Relaxed structures from a DFT study of the CsCl-type RuAl(110) / 7 atomic planes of N-terminated rock-salt TaN(111) / CsCl-type RuAl(110) junction

They can include metastable forms and reference structures, such as a clean host or a free molecule. Learned potentials proposed many of the starting structures, and made any amorphous part.

The stack (Al79N48Ru79Ta36), relaxed in r2SCAN under constraints:
242
Lattice="6.05 0 0 0 16.6345 0 0 0 41" pbc="T T F"
Al 1.512 0 6.5
Al 4.537 0 6.5
Ru 0 2.079 6.5
Ru 3.025 2.079 6.5
Al 1.512 4.159 6.5
Al 4.537 4.159 6.5
Ru 0 6.238 6.5
Ru 3.025 6.238 6.5
Al 1.512 8.317 6.5
Al 4.537 8.317 6.5
Ru 0 10.397 6.5
Ru 3.025 10.397 6.5
Al 1.512 12.476 6.5
Al 4.537 12.476 6.5
Ru 0 14.555 6.5
Ru 3.025 14.555 6.5
Ru 0 0 8.607
Ru 3.025 0 8.607
Al 1.512 2.079 8.607
Al 4.537 2.079 8.607
Ru 0 4.159 8.607
Ru 3.025 4.159 8.607
Al 1.512 6.238 8.607
Al 4.537 6.238 8.607
Ru 0 8.317 8.607
Ru 3.025 8.317 8.607
Al 1.512 10.397 8.607
Al 4.537 10.397 8.607
Ru 0 12.476 8.607
Ru 3.025 12.476 8.607
Al 1.512 14.555 8.607
Al 4.537 14.555 8.607
Al 4.563 0.001 10.726
Ru 0.006 2.069 10.71
Ru 3.026 2.071 10.709
Al 1.486 4.163 10.69
Al 4.515 4.16 10.689
Ru 2.984 6.247 10.695
Ru 6.008 6.25 10.696
Al 1.478 8.329 10.727
Al 4.5 8.328 10.734
Ru 3.024 10.399 10.694
Ru 6.041 10.404 10.714
Al 1.534 12.473 10.66
Al 4.577 12.476 10.672
Ru 0.048 14.554 10.689
Ru 3.069 14.554 10.693
Al 1.542 16.632 10.725
Al 1.515 10.376 12.749
Al 1.612 14.541 12.748
Al 4.668 14.547 12.747
Al 1.525 2.062 12.842
Al 4.544 2.056 12.837
Ru 2.968 4.142 12.79
Ru 5.992 4.138 12.793
Al 1.396 6.238 12.785
Al 4.432 6.239 12.784
Al 4.5 10.371 12.809
Ru 3.119 12.454 12.797
Ru 2.919 8.333 12.908
Ru 5.951 8.353 12.911
Ru 0.058 12.431 12.878
Ru 0.066 16.626 12.873
Ru 3.08 16.618 12.88
Al 1.397 4.183 14.773
Al 4.416 4.188 14.771
Al 1.799 12.39 14.844
Ru 4.733 12.341 14.918
Ru 0.314 14.415 14.945
Ru 3.334 14.48 14.881
Al 1.627 16.618 14.919
Al 4.683 16.599 14.915
Ru 3.014 2.089 14.993
Ru 6.034 2.093 14.994
Ru 2.763 6.234 14.967
Ru 5.79 6.231 14.968
Al 1.284 8.341 14.969
Al 4.317 8.345 14.952
N 0.854 3.457 16.561
N 3.881 3.454 16.556
N 5.4 11.693 16.611
N 2.302 11.792 16.589
N 2.289 0.757 16.671
N 5.316 0.756 16.666
N 0.977 9.109 16.714
N 4.002 9.102 16.695
N 3.751 14.962 16.847
N 2.458 6.676 16.907
N 5.482 6.674 16.909
N 0.737 14.986 16.876
Ta 0.944 5.423 17.308
Ta 3.969 5.423 17.305
Ta 2.251 13.743 17.347
Ta 5.295 13.687 17.276
Ta 2.421 2.565 17.702
Ta 5.444 2.564 17.708
Ta 0.822 10.871 17.741
Ta 3.836 10.851 17.665
Ta 0.757 0.045 18.014
Ta 3.79 0.033 18.005
Ta 2.484 8.364 18.048
Ta 5.512 8.362 18.053
N 2.438 4.623 18.766
N 5.46 4.621 18.765
N 0.754 12.961 18.776
N 3.801 12.952 18.758
N 0.897 2.059 19.141
N 3.916 2.057 19.133
N 5.341 10.389 19.132
N 2.295 15.592 19.144
N 0.947 7.265 19.167
N 3.97 7.266 19.169
N 2.356 10.368 19.156
N 5.321 15.615 19.167
Ta 2.363 0.944 20.319
Ta 5.377 0.946 20.313
Ta 0.902 3.948 20.298
Ta 3.927 3.95 20.299
Ta 0.849 9.259 20.319
Ta 3.905 9.259 20.329
Ta 2.313 12.265 20.286
Ta 5.326 12.278 20.294
Ta 0.8 14.578 20.344
Ta 3.828 14.577 20.34
Ta 2.428 6.249 20.357
Ta 5.454 6.245 20.355
N 2.426 2.924 21.478
N 5.451 2.929 21.486
N 5.459 8.131 21.509
N 2.43 8.151 21.499
N 0.797 11.242 21.471
N 3.821 11.25 21.482
N 0.798 16.464 21.492
N 3.82 16.459 21.494
N 0.944 5.575 21.893
N 3.969 5.576 21.892
N 2.287 13.895 21.876
N 5.313 13.899 21.879
Ta 0.929 1.842 22.612
Ta 3.953 1.842 22.612
Ta 2.302 10.161 22.617
Ta 5.326 10.157 22.619
Ta 0.933 7.637 22.937
Ta 3.959 7.64 22.94
Ta 2.295 15.961 22.931
Ta 5.318 15.96 22.93
Ta 0.757 13.109 23.34
Ta 3.78 13.106 23.34
Ta 2.469 4.789 23.352
Ta 5.495 4.786 23.352
N 0.959 3.529 23.761
N 3.982 3.53 23.761
N 2.266 11.85 23.756
N 5.293 11.853 23.755
N 2.42 1.131 23.959
N 5.446 1.129 23.957
N 0.807 9.45 23.957
N 3.828 9.452 23.961
N 2.398 6.759 24.086
N 5.422 6.759 24.088
N 0.829 15.079 24.076
N 3.855 15.076 24.076
Ru 1.571 8.143 25.646
Ru 4.596 8.143 25.646
Ru 1.654 16.458 25.643
Ru 4.678 16.458 25.642
Al 3.005 1.946 25.727
Al 6.03 1.946 25.726
Ru 1.357 4.038 25.691
Ru 4.382 4.037 25.691
Al 0.219 10.263 25.729
Al 3.243 10.264 25.73
Ru 1.867 12.356 25.685
Ru 4.893 12.355 25.685
Al 3.006 6.077 25.878
Al 6.031 6.077 25.878
Al 0.219 14.395 25.873
Al 3.244 14.394 25.872
Ru 1.571 1.928 27.781
Ru 4.596 1.928 27.781
Al 0.098 8.185 27.806
Al 3.123 8.185 27.805
Ru 1.654 10.247 27.781
Ru 4.679 10.247 27.781
Al 0.101 16.5 27.804
Al 3.127 16.5 27.804
Al 0.008 4.019 27.885
Al 3.033 4.019 27.885
Ru 1.558 6.108 27.861
Ru 4.583 6.108 27.861
Al 0.192 12.337 27.882
Al 3.216 12.337 27.882
Ru 1.667 14.424 27.859
Ru 4.692 14.423 27.859
Al 0.08 1.93 29.919
Al 3.105 1.93 29.919
Ru 1.614 8.175 29.944
Ru 4.639 8.175 29.944
Al 0.12 10.248 29.92
Al 3.145 10.248 29.92
Ru 1.612 16.492 29.944
Ru 4.637 16.491 29.944
Ru 1.577 4.003 29.959
Ru 4.602 4.003 29.959
Al 0.078 6.088 29.962
Al 3.102 6.088 29.962
Ru 1.649 12.321 29.959
Ru 4.674 12.321 29.959
Al 0.123 14.405 29.96
Al 3.148 14.405 29.96
Ru 1.613 1.93 32.04
Ru 4.638 1.93 32.04
Al 0.101 4.009 32.04
Al 3.126 4.009 32.04
Ru 1.613 6.088 32.04
Ru 4.638 6.088 32.04
Al 0.101 8.168 32.04
Al 3.126 8.168 32.04
Ru 1.613 10.247 32.04
Ru 4.638 10.247 32.04
Al 0.101 12.326 32.04
Al 3.126 12.326 32.04
Ru 1.613 14.406 32.04
Ru 4.638 14.406 32.04
Al 0.101 16.485 32.04
Al 3.126 16.485 32.04
Al 0.101 1.93 34.147
Al 3.126 1.93 34.147
Ru 1.613 4.009 34.147
Ru 4.638 4.009 34.147
Al 0.101 6.088 34.147
Al 3.126 6.088 34.147
Ru 1.613 8.168 34.147
Ru 4.638 8.168 34.147
Al 0.101 10.247 34.147
Al 3.126 10.247 34.147
Ru 1.613 12.326 34.147
Ru 4.638 12.326 34.147
Al 0.101 14.406 34.147
Al 3.126 14.406 34.147
Ru 1.613 16.485 34.147
Ru 4.638 16.485 34.147

The stack (Al80N48Ru80Ta36), relaxed in r2SCAN under constraints:
244
Lattice="6.05 0 0 0 16.6345 0 0 0 41" pbc="T T F"
Al 1.512 0 6.5
Al 4.537 0 6.5
Ru 0 2.079 6.5
Ru 3.025 2.079 6.5
Al 1.512 4.159 6.5
Al 4.537 4.159 6.5
Ru 0 6.238 6.5
Ru 3.025 6.238 6.5
Al 1.512 8.317 6.5
Al 4.537 8.317 6.5
Ru 0 10.397 6.5
Ru 3.025 10.397 6.5
Al 1.512 12.476 6.5
Al 4.537 12.476 6.5
Ru 0 14.555 6.5
Ru 3.025 14.555 6.5
Ru 0 0 8.607
Ru 3.025 0 8.607
Al 1.512 2.079 8.607
Al 4.537 2.079 8.607
Ru 0 4.159 8.607
Ru 3.025 4.159 8.607
Al 1.512 6.238 8.607
Al 4.537 6.238 8.607
Ru 0 8.317 8.607
Ru 3.025 8.317 8.607
Al 1.512 10.397 8.607
Al 4.537 10.397 8.607
Ru 0 12.476 8.607
Ru 3.025 12.476 8.607
Al 1.512 14.555 8.607
Al 4.537 14.555 8.607
Al 1.527 0.008 10.682
Al 4.556 0.006 10.678
Ru 0.029 2.093 10.698
Ru 3.055 2.098 10.696
Al 1.524 4.168 10.735
Al 4.552 4.169 10.736
Ru 3.018 6.24 10.703
Ru 6.042 6.241 10.707
Al 1.493 8.309 10.743
Al 4.517 8.31 10.749
Ru 3.001 10.386 10.685
Ru 6.028 10.381 10.686
Al 1.49 12.472 10.681
Al 4.531 12.471 10.687
Ru 0.001 14.556 10.692
Ru 3.025 14.554 10.691
Ru 3.066 0.009 12.777
Al 1.602 2.08 12.785
Al 4.633 2.084 12.79
Al 1.501 6.236 12.813
Al 4.503 6.243 12.81
Al 1.45 10.379 12.775
Al 4.485 10.387 12.762
Ru 2.98 12.486 12.771
Ru 6.021 12.485 12.795
Al 1.509 14.56 12.792
Al 4.546 14.559 12.787
Ru 0.034 16.631 12.794
Ru 3.058 4.147 12.885
Ru 0.034 4.153 12.887
Ru 2.967 8.317 12.901
Ru 6.009 8.304 12.91
Al 4.425 12.482 14.747
Al 1.585 16.579 14.731
Al 4.615 16.585 14.744
Al 1.46 12.459 14.794
Ru 5.933 6.168 14.93
Al 4.431 8.308 14.932
Ru 2.906 10.435 14.904
Ru 5.899 10.455 14.889
Ru 0.286 2.044 14.968
Ru 3.305 2.042 14.972
Al 1.559 4.117 14.961
Al 4.574 4.112 14.957
Ru 2.907 6.187 14.956
Al 1.392 8.307 15.009
Ru 3.08 14.601 14.978
Ru 0.008 14.538 15.073
N 1.027 0.669 16.471
N 4.045 0.674 16.487
N 1.121 13.432 16.547
N 3.884 13.423 16.56
N 1.03 3.117 16.748
N 4.055 3.124 16.74
N 2.553 10.898 16.841
N 2.594 5.54 16.862
N 5.609 5.549 16.856
N 4.154 8.128 16.883
N 5.738 10.941 16.861
N 1.127 8.28 16.97
Ta 1.067 15.473 17.334
Ta 4.087 15.469 17.362
Ta 2.56 1.77 17.515
Ta 5.579 1.769 17.506
Ta 4.158 10.001 17.549
Ta 5.536 12.872 17.534
Ta 2.611 7.243 17.926
Ta 5.694 7.24 17.928
Ta 2.527 12.669 17.92
Ta 1.073 4.72 18.063
Ta 4.102 4.701 18.067
Ta 1.137 10.101 18.12
N 2.532 14.663 18.737
N 5.595 14.553 18.816
N 1.045 1.234 19.126
N 4.086 1.302 19.144
N 2.583 3.548 19.136
N 5.612 3.543 19.132
N 4.15 11.846 19.066
N 0.889 12.001 19.078
N 2.709 9.205 19.249
N 5.541 9.207 19.202
N 1.13 6.635 19.38
N 4.147 6.621 19.352
Ta 5.564 16.489 19.739
Ta 2.607 16.514 19.767
Ta 1.189 13.714 20.238
Ta 3.935 13.795 20.243
Ta 5.653 5.488 20.446
Ta 5.669 11.06 20.441
Ta 2.534 11.15 20.388
Ta 1.079 2.889 20.506
Ta 4.11 2.894 20.52
Ta 2.613 5.492 20.453
Ta 1.04 8.426 20.652
Ta 4.147 8.412 20.654
N 1.028 15.742 21.137
N 4.078 15.834 21.166
N 2.576 1.739 21.578
N 5.613 1.736 21.582
N 5.578 12.97 21.563
N 4.117 10.461 21.718
N 1.117 4.844 21.822
N 4.143 4.866 21.822
N 5.659 7.244 21.833
N 2.608 7.279 21.823
N 1.078 10.454 21.812
N 2.541 12.819 21.786
Ta 2.564 14.876 22.478
Ta 5.559 14.931 22.512
Ta 2.617 9.329 22.831
Ta 2.636 3.745 22.922
Ta 5.656 3.732 22.925
Ta 5.645 9.283 22.896
Ta 1.069 1.158 23.034
Ta 4.078 1.157 23.03
Ta 1.14 6.684 23.337
Ta 4.21 6.661 23.315
Ta 4.061 12.21 23.347
Ta 1.091 12.217 23.435
N 2.559 16.575 23.639
N 0.995 14.24 23.685
N 4.085 14.24 23.702
N 5.587 16.593 23.662
N 1.126 8.587 24.044
N 4.066 8.563 24.028
N 2.625 11.011 24.047
N 5.601 11.066 23.986
N 1.133 2.857 24.168
N 4.156 2.861 24.174
N 5.724 5.434 24.163
N 2.694 5.482 24.162
Ru 2.32 16.526 25.65
Ru 4.969 8.08 25.735
Ru 2.325 12.223 25.74
Ru 5.328 12.221 25.735
Al 0.806 14.345 25.651
Al 3.81 14.355 25.655
Ru 5.354 16.524 25.68
Ru 2.18 3.999 25.751
Ru 5.198 3.994 25.754
Ru 1.894 8.085 25.826
Al 0.752 1.91 25.937
Al 3.773 1.904 25.937
Al 0.563 6.001 26.026
Al 3.579 6.026 26.02
Al 0.65 10.2 26.028
Al 3.67 10.175 25.987
Ru 5.284 14.383 27.744
Ru 2.256 14.38 27.758
Ru 2.217 1.894 27.92
Ru 5.241 1.891 27.919
Al 0.668 3.95 27.926
Al 3.696 3.952 27.926
Al 0.737 12.314 27.928
Al 3.761 12.316 27.936
Al 0.736 16.44 27.876
Al 3.75 16.438 27.871
Ru 2.153 6.024 27.994
Ru 5.176 6.027 27.983
Al 0.626 8.107 27.987
Al 3.669 8.105 27.957
Ru 2.195 10.188 27.989
Ru 5.206 10.195 27.984
Al 0.695 1.864 30.034
Al 3.722 1.866 30.034
Ru 2.193 3.944 30.041
Ru 5.22 3.946 30.038
Ru 2.215 12.303 30.026
Ru 5.243 12.303 30.024
Al 0.709 14.369 29.953
Al 3.736 14.368 29.953
Ru 2.22 16.426 30.016
Ru 5.242 16.426 30.014
Al 0.665 6.036 30.075
Al 3.695 6.032 30.074
Ru 2.183 8.12 30.057
Ru 5.2 8.12 30.056
Al 0.681 10.213 30.066
Al 3.71 10.215 30.071
Ru 2.2 1.885 32.129
Ru 5.225 1.885 32.129
Al 0.688 3.964 32.129
Al 3.713 3.964 32.129
Ru 2.2 6.044 32.129
Ru 5.225 6.044 32.129
Al 0.688 8.123 32.129
Al 3.713 8.123 32.129
Ru 2.2 10.202 32.129
Ru 5.225 10.202 32.129
Al 0.688 12.282 32.129
Al 3.713 12.282 32.129
Ru 2.2 14.361 32.129
Ru 5.225 14.361 32.129
Al 0.688 16.44 32.129
Al 3.713 16.44 32.129
Al 0.688 1.885 34.236
Al 3.713 1.885 34.236
Ru 2.2 3.964 34.236
Ru 5.225 3.964 34.236
Al 0.688 6.044 34.236
Al 3.713 6.044 34.236
Ru 2.2 8.123 34.236
Ru 5.225 8.123 34.236
Al 0.688 10.202 34.236
Al 3.713 10.202 34.236
Ru 2.2 12.282 34.236
Ru 5.225 12.282 34.236
Al 0.688 14.361 34.236
Al 3.713 14.361 34.236
Ru 2.2 16.44 34.236
Ru 5.225 16.44 34.236

The stack (Al79N48Ru79Ta36), relaxed in r2SCAN under constraints:
242
Lattice="6.05 0 0 0 16.6345 0 0 0 41" pbc="T T F"
Al 1.512 0 6.5
Al 4.537 0 6.5
Ru 0 2.079 6.5
Ru 3.025 2.079 6.5
Al 1.512 4.159 6.5
Al 4.537 4.159 6.5
Ru 0 6.238 6.5
Ru 3.025 6.238 6.5
Al 1.512 8.317 6.5
Al 4.537 8.317 6.5
Ru 0 10.397 6.5
Ru 3.025 10.397 6.5
Al 1.512 12.476 6.5
Al 4.537 12.476 6.5
Ru 0 14.555 6.5
Ru 3.025 14.555 6.5
Ru 0 0 8.607
Ru 3.025 0 8.607
Al 1.512 2.079 8.607
Al 4.537 2.079 8.607
Ru 0 4.159 8.607
Ru 3.025 4.159 8.607
Al 1.512 6.238 8.607
Al 4.537 6.238 8.607
Ru 0 8.317 8.607
Ru 3.025 8.317 8.607
Al 1.512 10.397 8.607
Al 4.537 10.397 8.607
Ru 0 12.476 8.607
Ru 3.025 12.476 8.607
Al 1.512 14.555 8.607
Al 4.537 14.555 8.607
Al 1.46 0.002 10.705
Al 4.563 0.005 10.704
Ru 0.012 2.071 10.732
Ru 3.027 2.055 10.745
Al 1.526 4.142 10.717
Al 4.572 4.138 10.711
Ru 0.028 6.222 10.685
Ru 3.059 6.229 10.68
Al 1.514 8.32 10.667
Al 4.576 8.319 10.674
Ru 3.016 10.409 10.713
Ru 6.043 10.413 10.693
Al 1.469 12.476 10.713
Al 4.514 12.482 10.713
Ru 2.983 14.565 10.682
Ru 6.024 14.556 10.69
Ru 3.07 8.342 12.743
Al 4.482 14.583 12.702
Al 4.552 2.086 12.838
Ru 3.088 4.163 12.83
Al 1.575 6.248 12.761
Al 4.641 6.255 12.766
Ru 0.069 8.362 12.79
Al 1.499 10.439 12.821
Al 4.527 10.406 12.798
Ru 2.941 12.492 12.844
Al 1.393 14.564 12.782
Ru 2.951 16.62 12.793
Al 1.535 2.085 12.908
Ru 0.062 4.127 12.891
Ru 5.954 12.483 12.88
Ru 0.027 0.032 12.989
Al 4.613 8.332 14.712
Al 4.28 0.18 14.825
Al 1.672 8.391 14.769
Ru 2.884 14.483 14.829
Al 1.661 4.214 14.86
Al 4.63 4.257 14.859
Ru 0.188 6.33 14.934
Ru 3.193 6.316 14.922
Al 4.275 12.204 14.921
Al 1.286 12.555 14.915
Ru 5.722 14.635 14.91
Ru 0.008 10.396 14.96
Ru 5.96 2.026 15.076
Ru 1.656 0.041 15.185
N 4.984 9.095 16.49
N 0.295 0.546 16.641
N 3.431 0.586 16.563
N 4.894 3.348 16.574
N 1.875 3.39 16.589
N 1.964 9.014 16.592
N 0.578 11.653 16.618
N 3.603 11.616 16.674
N 2.122 14.091 16.725
N 5.085 14.163 16.787
N 0.336 5.816 16.881
N 3.4 5.83 16.873
Ta 1.86 7.028 17.227
Ta 4.896 7.08 17.2
Ta 0.569 15.291 17.419
Ta 3.541 15.332 17.396
Ta 1.884 1.625 17.456
Ta 4.937 1.634 17.673
Ta 0.446 9.875 17.723
Ta 3.461 9.861 17.699
Ta 2.072 12.411 17.913
Ta 0.358 4.08 17.978
Ta 3.407 4.089 17.97
Ta 5.09 12.447 17.951
N 0.416 7.814 18.801
N 3.459 7.807 18.812
N 3.345 2.048 19
N 0.473 2.06 19.029
N 0.56 13.586 18.957
N 3.553 13.561 18.963
N 2.01 16.033 18.961
N 5.011 16.057 18.974
N 1.891 5.167 19.077
N 4.909 5.17 19.096
N 1.957 10.489 19.141
N 4.957 10.495 19.118
Ta 1.922 3.22 20.182
Ta 4.936 3.216 20.191
Ta 0.377 6.165 20.183
Ta 3.397 6.163 20.186
Ta 3.458 0.344 20.345
Ta 1.972 8.635 20.28
Ta 5.003 8.632 20.291
Ta 0.442 11.616 20.252
Ta 3.486 11.621 20.277
Ta 2.033 14.081 20.342
Ta 5.054 14.088 20.337
Ta 0.432 0.341 20.35
N 0.48 9.771 21.414
N 3.503 9.76 21.421
N 1.923 1.496 21.481
N 4.932 1.489 21.466
N 0.505 15.031 21.488
N 3.527 15.036 21.485
N 0.367 4.102 21.63
N 3.392 4.103 21.63
N 1.882 6.64 21.567
N 4.911 6.655 21.558
N 1.992 12.411 21.747
N 5.023 12.424 21.755
Ta 0.387 7.806 22.604
Ta 3.405 7.8 22.6
Ta 1.999 16.138 22.587
Ta 5.031 16.142 22.585
Ta 1.984 10.371 22.843
Ta 5.016 10.372 22.839
Ta 0.388 1.994 22.887
Ta 3.417 1.989 22.914
Ta 1.832 4.886 23.179
Ta 4.86 4.884 23.175
Ta 0.553 13.186 23.329
Ta 3.582 13.187 23.328
N 0.319 6.083 23.716
N 3.346 6.081 23.717
N 2.062 14.411 23.709
N 5.086 14.416 23.711
N 0.472 0.221 23.936
N 3.497 0.216 23.937
N 1.909 8.572 23.899
N 4.93 8.571 23.893
N 1.94 2.947 23.971
N 4.97 2.956 23.965
N 0.443 11.204 24.022
N 3.469 11.204 24.017
Ru 2.709 1.565 25.585
Ru 5.734 1.565 25.577
Ru 2.902 5.651 25.634
Ru 5.926 5.651 25.632
Ru 2.607 9.846 25.59
Ru 5.633 9.846 25.592
Ru 2.403 13.943 25.649
Ru 5.429 13.942 25.649
Al 1.255 7.75 25.706
Al 4.28 7.751 25.703
Al 1.015 16.045 25.702
Al 4.04 16.042 25.703
Al 1.271 3.611 25.806
Al 4.297 3.611 25.806
Al 1.02 11.905 25.841
Al 4.045 11.905 25.838
Ru 2.691 7.741 27.745
Ru 5.715 7.741 27.744
Ru 2.604 16.073 27.734
Ru 5.629 16.073 27.734
Al 1.14 1.505 27.751
Al 4.167 1.505 27.751
Ru 2.706 3.577 27.802
Ru 5.732 3.578 27.802
Al 1.224 5.657 27.831
Al 4.249 5.657 27.832
Al 1.134 9.808 27.758
Al 4.16 9.808 27.758
Ru 2.595 11.885 27.821
Ru 5.619 11.885 27.82
Al 1.044 13.978 27.84
Al 4.07 13.978 27.84
Ru 2.648 1.509 29.893
Ru 5.673 1.509 29.893
Al 1.16 3.592 29.909
Al 4.185 3.592 29.909
Ru 2.684 5.673 29.911
Ru 5.709 5.673 29.911
Al 1.155 7.746 29.877
Al 4.181 7.746 29.877
Ru 2.649 9.82 29.896
Ru 5.674 9.819 29.896
Al 1.112 11.909 29.918
Al 4.138 11.909 29.918
Ru 2.612 13.995 29.912
Ru 5.637 13.996 29.912
Al 1.115 16.07 29.873
Al 4.141 16.07 29.873
Al 1.135 1.512 31.993
Al 4.16 1.512 31.993
Ru 2.648 3.591 31.993
Ru 5.673 3.591 31.993
Al 1.135 5.671 31.993
Al 4.16 5.671 31.993
Ru 2.648 7.75 31.993
Ru 5.673 7.75 31.993
Al 1.135 9.829 31.993
Al 4.16 9.829 31.993
Ru 2.648 11.909 31.993
Ru 5.673 11.909 31.993
Al 1.135 13.988 31.993
Al 4.16 13.988 31.993
Ru 2.648 16.067 31.993
Ru 5.673 16.067 31.993
Ru 2.648 1.512 34.099
Ru 5.673 1.512 34.099
Al 1.135 3.591 34.099
Al 4.16 3.591 34.099
Ru 2.648 5.671 34.099
Ru 5.673 5.671 34.099
Al 1.135 7.75 34.099
Al 4.16 7.75 34.099
Ru 2.648 9.829 34.099
Ru 5.673 9.829 34.099
Al 1.135 11.909 34.099
Al 4.16 11.909 34.099
Ru 2.648 13.988 34.099
Ru 5.673 13.988 34.099
Al 1.135 16.067 34.099
Al 4.16 16.067 34.099
